Relaxed structures: I-42d CuAlTe2(110) on P63/mmc MoSe2(0001)

2 cells of CuAlTe2(110) on 11 of MoSe2(0001), with [1-10] along [5-4-10]; the film is strained by +4.4% and −1.8% in the plane and −0.4% along its normal. The learned potential PET-MAD placed the film on the substrate, for up to three pairs of terminations. DFT then relaxed up to 6 Å on each side of the interface, with the rest of the substrate held and the rest of the film rigid, and the same atoms of each slab alone.

The strained slab of I-42d CuAlTe2(110) alone (18 Al, 18 Cu and 36 Te atoms), relaxed in r2SCAN+rVV10:
72
Lattice="-1.655 8.5995 0 -11.5849 -2.8665 0 0 0 30.72" pbc="T T F"
Te -0.044 0.159 6.585
Te -6.663 3.026 6.584
Te -5.854 -1.259 6.851
Te -0.889 4.473 6.851
Al -10.998 -0.448 7.547
Cu -5.253 1.172 7.531
Cu -11.873 4.038 7.531
Al -6.033 5.285 7.547
Cu -1.215 -0.073 8.852
Cu -7.834 2.794 8.851
Al -7.273 -1.623 9.02
Te -9.031 0.335 9.044
Te -3.232 1.594 8.998
Al -2.308 4.11 9.02
Te -9.851 4.46 8.997
Te -4.066 6.068 9.045
Te -11.538 -2.634 11.089
Cu -10.534 -0.205 11.087
Al -4.732 1.207 11.125
Te -6.573 3.1 11.09
Al -11.352 4.074 11.125
Cu -5.569 5.529 11.087
Te -5.768 -1.268 11.172
Te -12.387 1.599 11.172
Cu -7.238 -1.654 13.244
Al -1.434 -0.205 13.249
Te -9.065 0.176 13.203
Al -8.054 2.661 13.249
Cu -2.273 4.079 13.244
Te -4.1 5.909 13.203
Te -3.291 1.664 13.28
Te -9.911 4.53 13.28
Te -5.775 -1.203 15.324
Te -12.395 1.663 15.324
Te -11.547 -2.692 15.402
Al -10.537 -0.206 15.354
Cu -4.755 1.211 15.357
Te -6.582 3.041 15.402
Cu -11.375 4.077 15.357
Al -5.572 5.527 15.354
Te -3.273 1.609 17.439
Te -9.893 4.476 17.439
Al -7.226 -1.639 17.485
Cu -1.446 -0.221 17.48
Te -9.084 0.23 17.515
Cu -8.065 2.645 17.48
Al -2.261 4.094 17.485
Te -4.119 5.963 17.515
Te -11.589 -2.641 19.557
Te -5.713 -1.24 19.618
Al -4.742 1.263 19.584
Te -12.333 1.627 19.618
Te -6.624 3.092 19.557
Al -11.362 4.129 19.584
Cu -10.522 -0.244 19.654
Cu -5.557 5.489 19.654
Al -1.468 -0.264 21.722
Te -8.946 0.086 21.683
Te -3.26 1.674 21.703
Al -8.088 2.602 21.722
Te -9.88 4.54 21.703
Te -3.981 5.819 21.683
Cu -1.912 3.973 21.891
Cu -8.531 6.84 21.891
Al -11.178 -0.121 23.014
Al -6.213 5.612 23.014
Cu -5.229 1.116 23.201
Cu -11.849 3.983 23.201
Te -0.084 0.287 23.852
Te -6.704 3.154 23.852
Te -5.856 -1.142 24.154
Te -0.891 4.59 24.154
